Relaxed surfaces of Zr3AlC (Cmcm)

Miller indices refer to the conventional cell with roughly a = 3.4 Å, b = 11.7 Å, c = 9.2 Å. A slab's termination, or an adsorbate's site, needn't be the most stable one. Unless it was free, the lattice is the bulk crystal's, which may come from another functional.

A (001) slab (2 Al, 2 C and 6 Zr atoms), relaxed in RPBE with the first 5 atoms held:
10
Lattice="3.4224 0 0 1.7112 5.8795 0 0 0 22.2928" pbc="T T F"
Zr 1.711 1.506 6.302
C 3.422 0.064 6.565
Zr 3.422 4.453 7.072
Zr 3.422 0.506 8.937
Al 1.711 2.922 8.937
Zr 3.422 4.369 10.846
C 1.711 5.855 11.204
Zr 1.711 1.507 11.636
Zr 1.711 5.423 13.389
Al 3.422 2.973 13.584

A (001) slab with CO added as an adsorbate (4 Al, 5 C, 1 O and 12 Zr atoms), relaxed in RPBE with the first 10 atoms held:
22
Lattice="1.7112 5.8795 0 -6.8449 0 0 0 0 22.2928" pbc="T T F"
Al -3.422 2.973 6.206
Al 0 2.973 6.206
Zr -5.134 5.426 6.382
Zr -1.711 5.426 6.382
Zr -5.134 1.498 8.17
Zr -1.711 1.498 8.17
C -3.422 0 8.553
C 0 0 8.553
Zr -3.422 4.382 8.937
Zr 0 4.382 8.937
Zr -3.447 0.542 10.838
Zr 0.021 0.503 10.784
Al -5.143 2.947 10.868
Al -1.69 2.924 10.853
Zr 0.006 4.391 12.838
Zr -3.377 4.456 12.752
C -3.421 0.075 13.14
C -5.119 5.869 13.091
Zr -1.664 1.496 13.492
Zr -5.287 1.534 13.576
C 0.05 2.729 14.423
O -1.121 3.365 14.621

A (001) slab with CO added as an adsorbate (4 Al, 5 C, 1 O and 12 Zr atoms), relaxed in RPBE with the first 10 atoms held:
22
Lattice="1.7112 5.8795 0 -6.8449 0 0 0 0 22.2928" pbc="T T F"
Zr -5.134 1.506 6.302
Zr -1.711 1.506 6.302
C -3.422 0.064 6.565
C 0 0.064 6.565
Zr -3.422 4.453 7.072
Zr 0 4.453 7.072
Zr -3.422 0.506 8.937
Zr 0 0.506 8.937
Al -5.134 2.922 8.937
Al -1.711 2.922 8.937
Zr -0.005 4.346 10.878
Zr -3.425 4.361 10.897
C -5.132 5.851 11.241
C -1.718 5.863 11.248
Zr -5.14 1.524 11.565
Zr -1.712 1.483 11.609
Al -0.078 2.925 13.504
Al -3.319 2.998 13.545
Zr -1.62 5.546 13.484
Zr 1.59 5.465 13.479
C -1.709 1.342 13.816
O -1.689 0.436 14.861
